Relaxed structures: Fm-3m ZrC(100) on I23 Bi12GeO20(100)

9 cells of ZrC(100) on 1 of Bi12GeO20(100), with [01-1] along [001]; the film is strained by +1.3% and +1.3% in the plane and −0.4% along its normal. The learned potential PET-MAD placed the film on the substrate, for up to three pairs of terminations. DFT then relaxed up to 6 Å on each side of the interface, with the rest of the substrate held and the rest of the film rigid, and the same atoms of each slab alone.

The interface (48 Bi, 45 C, 4 Ge, 80 O and 45 Zr atoms), relaxed in r2SCAN+rVV10:
222
Lattice="10.1127 0 0 0 10.1127 0 0 0 44.8" pbc="T T F"
O 8.972 1.001 6.783
O 1.145 9.11 6.787
Ge 0.001 0 7.622
Bi 8.149 2.859 7.62
Bi 1.971 7.251 7.615
O 6.221 2.245 7.678
O 3.896 7.87 7.685
Bi 1.538 3.21 8.002
Bi 8.581 6.895 8.002
O 3.36 2.311 8.188
O 6.755 7.786 8.187
O 0.919 1.095 8.694
O 9.195 9.016 8.692
O 7.653 5.002 8.85
O 2.462 5.104 8.848
Bi 6.803 0.087 9.313
Bi 4.951 3.212 9.263
Bi 5.166 6.891 9.266
Bi 3.314 10.018 9.314
O 8.195 2.045 9.597
O 1.918 8.063 9.594
O 0.509 3.506 9.935
O 9.601 6.607 9.937
O 5.13 1.319 10.182
O 4.985 8.787 10.184
Bi 9.955 1.7 10.864
O 3.253 3.267 10.888
Bi 2.003 4.959 10.909
Bi 8.112 5.151 10.911
O 6.859 6.84 10.89
Bi 0.159 8.413 10.863
O 2.491 0.169 11.264
O 7.625 9.943 11.263
O 6.146 4.064 11.674
O 3.967 6.046 11.671
Bi 3.286 1.825 12.513
O 8.764 2.557 12.542
O 1.349 7.556 12.542
Bi 6.827 8.288 12.513
Ge 5.056 5.056 12.665
Bi 6.827 1.825 12.817
O 1.349 2.557 12.787
O 8.764 7.556 12.787
Bi 3.286 8.288 12.817
O 4.033 4.033 13.688
O 6.079 6.079 13.688
O 7.613 0.123 14.013
O 2.5 9.99 14.013
Bi 8.288 4.904 14.435
Bi 1.825 5.208 14.435
Bi 0.152 1.771 14.49
Bi 9.961 8.342 14.49
O 7.036 3.077 14.644
O 3.077 7.036 14.644
O 4.934 1.349 15.165
O 9.99 3.708 15.221
O 0.123 6.405 15.221
O 5.179 8.764 15.165
O 1.98 1.98 15.742
O 8.133 8.133 15.742
Bi 5.208 3.286 15.896
Bi 4.904 6.827 15.896
Bi 3.231 0.152 15.951
Bi 6.881 9.961 15.951
O 2.557 4.934 16.372
O 7.556 5.179 16.372
O 9.09 1.023 16.698
O 1.023 9.09 16.698
O 6.405 2.5 17.599
Bi 1.771 3.231 17.569
Bi 8.342 6.881 17.569
O 3.708 7.613 17.599
Ge 0 0 17.721
O 3.708 2.5 17.844
O 6.405 7.613 17.844
Bi 8.342 3.231 17.873
Bi 1.771 6.881 17.873
O 1.023 1.023 18.744
O 9.09 9.09 18.744
O 7.556 4.934 19.07
O 2.557 5.179 19.07
Bi 6.881 0.152 19.492
Bi 4.904 3.286 19.546
Bi 5.208 6.827 19.546
Bi 3.231 9.961 19.492
O 8.133 1.98 19.701
O 1.98 8.133 19.701
O 0.123 3.708 20.221
O 9.99 6.405 20.221
O 5.179 1.349 20.278
O 4.934 8.764 20.278
O 3.077 3.077 20.798
O 7.036 7.036 20.798
Bi 9.961 1.771 20.952
Bi 1.825 4.904 21.007
Bi 8.288 5.208 21.007
Bi 0.152 8.342 20.952
O 2.532 0.15 21.434
O 7.557 9.95 21.425
O 6.036 4.081 21.645
O 4.149 6.249 21.83
Bi 3.372 1.855 22.605
O 1.302 7.596 22.632
Bi 6.723 8.309 22.614
Ge 5.072 5.07 22.75
Bi 6.849 1.86 22.891
O 8.95 2.146 22.902
O 1.451 2.643 22.967
O 8.713 7.842 23.026
Bi 3.088 8.512 23.121
O 3.932 4.121 23.684
O 6.296 5.872 23.801
O 6.658 0.047 24.058
O 2.402 0.267 24.066
Bi 0.408 1.766 24.595
Bi 1.375 5.203 24.57
O 6.837 2.972 24.745
Bi 10.029 8.28 24.718
O 2.385 7.662 25.073
O 9.847 6.309 25.22
O 0.089 3.679 25.287
Bi 7.474 4.843 25.324
Bi 7.274 0.194 26.177
Bi 4.101 3.321 26.169
Bi 4.194 6.787 26.196
Bi 3.631 10.107 26.297
O 2.569 5.133 26.411
O 2.324 1.769 26.477
O 5.641 4.99 26.525
O 8.698 8.601 26.464
O 5.3 1.395 26.578
O 5.763 8.778 26.554
C 3.929 6.852 28.545
Zr 9.01 8.455 28.547
Zr 2.131 1.743 28.634
C 3.948 3.43 28.619
Zr 2.17 5.132 28.604
C 3.834 0.025 28.722
C 0.544 0.05 28.715
C 7.306 0.105 28.742
Zr 5.623 1.752 28.73
C 7.336 3.418 28.727
Zr 5.712 5.107 28.703
C 7.318 6.748 28.748
C 0.559 6.797 28.728
Zr 5.657 8.486 28.667
Zr 8.972 1.775 28.825
C 0.518 3.446 28.752
Zr 8.994 5.102 28.794
Zr 2.185 8.487 28.827
Zr 7.295 0.032 31.025
Zr 0.529 0.057 31.046
Zr 3.92 0.08 31.022
C 5.587 1.746 31.024
C 8.982 1.739 31.021
C 2.236 1.758 31.036
Zr 0.58 3.435 31.042
Zr 3.909 3.441 30.991
C 2.263 5.118 31.001
C 5.591 5.116 31.02
C 8.983 5.122 31.022
Zr 0.541 6.802 31.038
Zr 3.936 6.782 31.038
Zr 7.304 6.825 31.026
C 2.233 8.479 31
C 5.611 8.485 31.025
Zr 7.282 3.435 31.065
C 8.972 8.488 31.053
C 0.55 0.061 33.372
C 3.921 0.061 33.372
C 7.292 0.061 33.372
Zr 2.236 1.746 33.372
Zr 5.607 1.746 33.372
Zr 8.978 1.746 33.372
C 0.55 3.432 33.372
C 3.921 3.432 33.372
C 7.292 3.432 33.372
Zr 2.236 5.117 33.372
Zr 5.607 5.117 33.372
Zr 8.978 5.117 33.372
C 0.55 6.803 33.372
C 3.921 6.803 33.372
C 7.292 6.803 33.372
Zr 2.236 8.488 33.372
Zr 5.607 8.488 33.372
Zr 8.978 8.488 33.372
Zr 0.549 0.062 35.682
Zr 3.92 0.062 35.682
Zr 7.291 0.062 35.682
C 2.232 1.744 35.718
C 5.603 1.744 35.718
C 8.974 1.744 35.718
Zr 0.549 3.433 35.682
Zr 3.92 3.433 35.682
Zr 7.291 3.433 35.682
C 2.232 5.115 35.718
C 5.603 5.115 35.718
C 8.974 5.115 35.718
Zr 0.549 6.804 35.682
Zr 3.92 6.804 35.682
Zr 7.291 6.804 35.682
C 2.232 8.486 35.718
C 5.603 8.486 35.718
C 8.974 8.486 35.718
C 0.549 0.057 38.03
C 3.92 0.057 38.03
C 7.291 0.057 38.03
Zr 2.233 1.746 37.959
Zr 5.604 1.746 37.959
Zr 8.975 1.746 37.959
C 0.549 3.428 38.03
C 3.92 3.428 38.03
C 7.291 3.428 38.03
Zr 2.233 5.117 37.959
Zr 5.604 5.117 37.959
Zr 8.975 5.117 37.959
C 0.549 6.799 38.03
C 3.92 6.799 38.03
C 7.291 6.799 38.03
Zr 2.233 8.487 37.959
Zr 5.604 8.487 37.959
Zr 8.975 8.487 37.959

The strained slab of Fm-3m ZrC(100) alone (45 C and 45 Zr atoms), relaxed in r2SCAN+rVV10:
90
Lattice="10.1127 0 0 0 10.1127 0 0 0 22.4" pbc="T T F"
C 0.567 0.068 6.553
C 3.938 0.068 6.553
C 7.309 0.068 6.553
Zr 2.252 1.755 6.605
Zr 5.622 1.755 6.605
Zr 8.993 1.755 6.605
C 0.567 3.439 6.553
C 3.938 3.439 6.553
C 7.309 3.439 6.553
Zr 2.252 5.126 6.605
Zr 5.622 5.126 6.605
Zr 8.993 5.126 6.605
C 0.567 6.81 6.553
C 3.938 6.81 6.553
C 7.309 6.81 6.553
Zr 2.252 8.497 6.605
Zr 5.622 8.497 6.605
Zr 8.993 8.497 6.605
C 2.252 1.755 8.845
C 5.623 1.755 8.845
C 8.994 1.755 8.845
C 2.252 5.126 8.845
C 5.623 5.126 8.845
C 8.994 5.126 8.845
C 2.252 8.497 8.845
C 5.623 8.497 8.845
C 8.994 8.497 8.845
Zr 0.567 0.07 8.87
Zr 3.938 0.07 8.87
Zr 7.308 0.07 8.87
Zr 0.567 3.441 8.87
Zr 3.938 3.441 8.87
Zr 7.308 3.441 8.87
Zr 0.567 6.812 8.87
Zr 3.938 6.812 8.87
Zr 7.308 6.812 8.87
C 0.567 0.07 11.201
C 3.938 0.07 11.201
C 7.309 0.07 11.201
Zr 2.252 1.756 11.201
Zr 5.623 1.756 11.201
Zr 8.994 1.756 11.201
C 0.567 3.441 11.201
C 3.938 3.441 11.201
C 7.309 3.441 11.201
Zr 2.252 5.127 11.201
Zr 5.623 5.127 11.201
Zr 8.994 5.127 11.201
C 0.567 6.812 11.201
C 3.938 6.812 11.201
C 7.309 6.812 11.201
Zr 2.252 8.497 11.201
Zr 5.623 8.497 11.201
Zr 8.994 8.497 11.201
Zr 0.566 0.071 13.511
Zr 3.937 0.071 13.511
Zr 7.308 0.071 13.511
C 2.249 1.754 13.547
C 5.62 1.754 13.547
C 8.991 1.754 13.547
Zr 0.566 3.442 13.511
Zr 3.937 3.442 13.511
Zr 7.308 3.442 13.511
C 2.249 5.124 13.547
C 5.62 5.124 13.547
C 8.991 5.124 13.547
Zr 0.566 6.813 13.511
Zr 3.937 6.813 13.511
Zr 7.308 6.813 13.511
C 2.249 8.495 13.547
C 5.62 8.495 13.547
C 8.991 8.495 13.547
Zr 2.249 1.755 15.788
Zr 5.62 1.755 15.788
Zr 8.991 1.755 15.788
Zr 2.249 5.126 15.788
Zr 5.62 5.126 15.788
Zr 8.991 5.126 15.788
Zr 2.249 8.497 15.788
Zr 5.62 8.497 15.788
Zr 8.991 8.497 15.788
C 0.566 0.067 15.859
C 3.937 0.067 15.859
C 7.307 0.067 15.859
C 0.566 3.437 15.859
C 3.937 3.437 15.859
C 7.307 3.437 15.859
C 0.566 6.808 15.859
C 3.937 6.808 15.859
C 7.307 6.808 15.859

The interface (48 Bi, 45 C, 4 Ge, 80 O and 45 Zr atoms), relaxed in r2SCAN+rVV10:
222
Lattice="10.1127 0 0 0 10.1127 0 0 0 44.8" pbc="T T F"
O 3.459 5.045 7.118
O 6.66 5.067 7.12
Bi 6.849 0.262 7.619
Bi 5 3.392 7.574
Bi 5.116 6.715 7.574
Bi 3.261 9.844 7.622
O 7.903 2.098 7.943
O 2.202 8.006 7.938
O 0.222 3.726 8.075
O 9.889 6.387 8.074
O 5.136 1.267 8.265
O 4.972 8.838 8.271
Bi 1.959 4.95 8.62
Bi 8.158 5.164 8.627
O 3.146 3.088 8.822
O 6.968 7.024 8.826
Bi 9.818 1.906 8.886
Bi 0.289 8.207 8.887
O 2.481 0.173 9.488
O 7.629 9.938 9.487
O 5.867 3.922 9.586
O 4.243 6.187 9.584
Bi 3.268 1.909 10.62
Bi 6.843 8.205 10.62
O 8.792 2.553 10.661
Ge 5.055 5.056 10.683
O 1.318 7.559 10.658
Bi 6.854 1.759 10.924
O 1.328 2.568 10.906
O 8.782 7.541 10.91
Bi 3.256 8.353 10.923
O 3.977 4.139 11.713
O 6.13 5.974 11.716
O 7.649 0.158 12.147
O 2.467 9.956 12.145
Bi 8.288 4.904 12.53
Bi 1.825 5.208 12.53
Bi 0.152 1.771 12.585
Bi 9.961 8.342 12.585
O 7.036 3.077 12.739
O 3.077 7.036 12.739
O 4.934 1.349 13.259
O 9.99 3.708 13.316
O 0.123 6.405 13.316
O 5.179 8.764 13.259
O 1.98 1.98 13.836
O 8.133 8.133 13.836
Bi 3.231 0.152 14.045
Bi 5.208 3.286 13.991
Bi 4.904 6.827 13.991
Bi 6.881 9.961 14.045
O 2.557 4.934 14.467
O 7.556 5.179 14.467
O 9.09 1.023 14.793
O 1.023 9.09 14.793
O 6.405 2.5 15.693
Bi 1.771 3.231 15.664
Bi 8.342 6.881 15.664
O 3.708 7.613 15.693
Ge 0 0 15.816
O 3.708 2.5 15.938
O 6.405 7.613 15.938
Bi 8.342 3.231 15.968
Bi 1.771 6.881 15.968
O 1.023 1.023 16.839
O 9.09 9.09 16.839
O 7.556 4.934 17.165
O 2.557 5.179 17.165
Bi 6.881 0.152 17.586
Bi 4.904 3.286 17.641
Bi 5.208 6.827 17.641
Bi 3.231 9.961 17.586
O 8.133 1.98 17.796
O 1.98 8.133 17.796
O 0.123 3.708 18.316
O 9.99 6.405 18.316
O 5.179 1.349 18.372
O 4.934 8.764 18.372
O 3.077 3.077 18.892
O 7.036 7.036 18.892
Bi 9.961 1.771 19.047
Bi 0.152 8.342 19.047
Bi 1.825 4.904 19.102
Bi 8.288 5.208 19.102
O 2.5 0.123 19.523
O 7.613 9.99 19.523
O 6.079 4.033 19.849
O 4.033 6.079 19.849
Bi 3.286 1.825 20.72
O 8.764 2.557 20.75
O 1.349 7.556 20.75
Bi 6.827 8.288 20.72
Ge 5.056 5.056 20.872
Bi 6.827 1.825 21.024
O 1.349 2.557 20.995
O 8.764 7.556 20.995
Bi 3.286 8.288 21.024
O 4.04 4.068 21.937
O 6.071 6.045 21.939
O 7.497 0.075 22.174
O 2.616 10.037 22.175
Bi 0.175 1.78 22.597
Bi 9.938 8.33 22.598
Bi 8.179 4.904 22.717
Bi 1.936 5.206 22.716
O 7.019 3.071 22.903
O 3.094 7.039 22.902
O 5.007 1.386 23.353
O 9.934 3.69 23.383
O 0.18 6.42 23.383
O 5.107 8.727 23.351
O 2.02 2.067 23.81
O 8.092 8.043 23.809
Bi 3.289 0.229 24.18
Bi 6.827 9.883 24.181
Bi 5.291 3.195 24.299
Bi 4.824 6.916 24.294
O 8.903 0.803 24.567
O 1.214 9.306 24.567
O 2.715 5.132 24.748
O 7.401 4.978 24.751
Ge 0.002 10.111 25.516
Bi 1.738 3.253 25.679
Bi 8.377 6.859 25.679
Bi 8.44 3.048 25.801
Bi 1.676 7.064 25.801
O 6.529 2.191 25.919
O 3.587 7.92 25.918
O 3.467 2.184 26.134
O 6.65 7.93 26.136
O 0.493 1.433 26.386
O 9.624 8.678 26.387
Zr 3.409 1.69 28.228
C 8.438 3.382 28.211
C 1.679 6.731 28.212
Zr 6.709 8.423 28.228
C 5.059 0 28.337
Zr 6.705 1.679 28.28
Zr 3.413 8.434 28.28
C 8.378 0.089 28.427
Zr 10.102 1.655 28.446
C 1.7 3.401 28.394
C 5.062 3.436 28.446
C 5.056 6.676 28.446
C 8.418 6.711 28.394
Zr 0.016 8.458 28.447
C 1.74 10.023 28.427
Zr 0.003 5.057 28.493
Zr 3.425 5.051 28.485
Zr 6.693 5.062 28.485
Zr 5.059 0 30.665
Zr 8.396 0.005 30.687
C 0.003 1.697 30.712
C 3.381 1.68 30.699
C 6.735 1.698 30.666
Zr 1.706 3.338 30.698
Zr 5.063 3.325 30.702
Zr 8.41 3.354 30.743
C 6.763 5.043 30.687
C 0.003 5.056 30.662
C 3.354 5.07 30.687
Zr 1.708 6.76 30.743
Zr 5.055 6.789 30.702
Zr 8.412 6.775 30.698
C 0.003 8.416 30.712
C 3.383 8.415 30.666
C 6.737 8.433 30.7
Zr 1.722 10.108 30.687
C 1.688 0 33.041
C 5.059 0 33.041
C 8.43 0 33.041
Zr 0.003 1.686 33.041
Zr 3.374 1.686 33.041
Zr 6.744 1.686 33.041
C 1.688 3.371 33.041
C 5.059 3.371 33.041
C 8.43 3.371 33.041
Zr 0.003 5.057 33.041
Zr 3.374 5.057 33.041
Zr 6.744 5.057 33.041
C 1.688 6.742 33.041
C 5.059 6.742 33.041
C 8.43 6.742 33.041
Zr 0.003 8.428 33.041
Zr 3.374 8.428 33.041
Zr 6.744 8.428 33.041
Zr 1.687 0.002 35.35
Zr 5.058 0.002 35.35
Zr 8.429 0.002 35.35
C -0.001 1.684 35.386
C 3.37 1.684 35.386
C 6.741 1.684 35.386
Zr 1.687 3.373 35.35
Zr 5.058 3.373 35.35
Zr 8.429 3.373 35.35
C -0.001 5.055 35.386
C 3.37 5.055 35.386
C 6.741 5.055 35.386
Zr 1.687 6.744 35.35
Zr 5.058 6.744 35.35
Zr 8.429 6.744 35.35
C -0.001 8.425 35.386
C 3.37 8.425 35.386
C 6.741 8.425 35.386
Zr 0 1.685 37.627
Zr 3.37 1.685 37.627
Zr 6.741 1.685 37.627
Zr 0 5.056 37.627
Zr 3.37 5.056 37.627
Zr 6.741 5.056 37.627
Zr 0 8.427 37.627
Zr 3.37 8.427 37.627
Zr 6.741 8.427 37.627
C 1.687 3.368 37.699
C 5.058 3.368 37.699
C 8.429 3.368 37.699
C 1.687 6.739 37.699
C 5.058 6.739 37.699
C 8.429 6.739 37.699
C 1.687 10.109 37.699
C 5.058 10.109 37.699
C 8.429 10.109 37.699
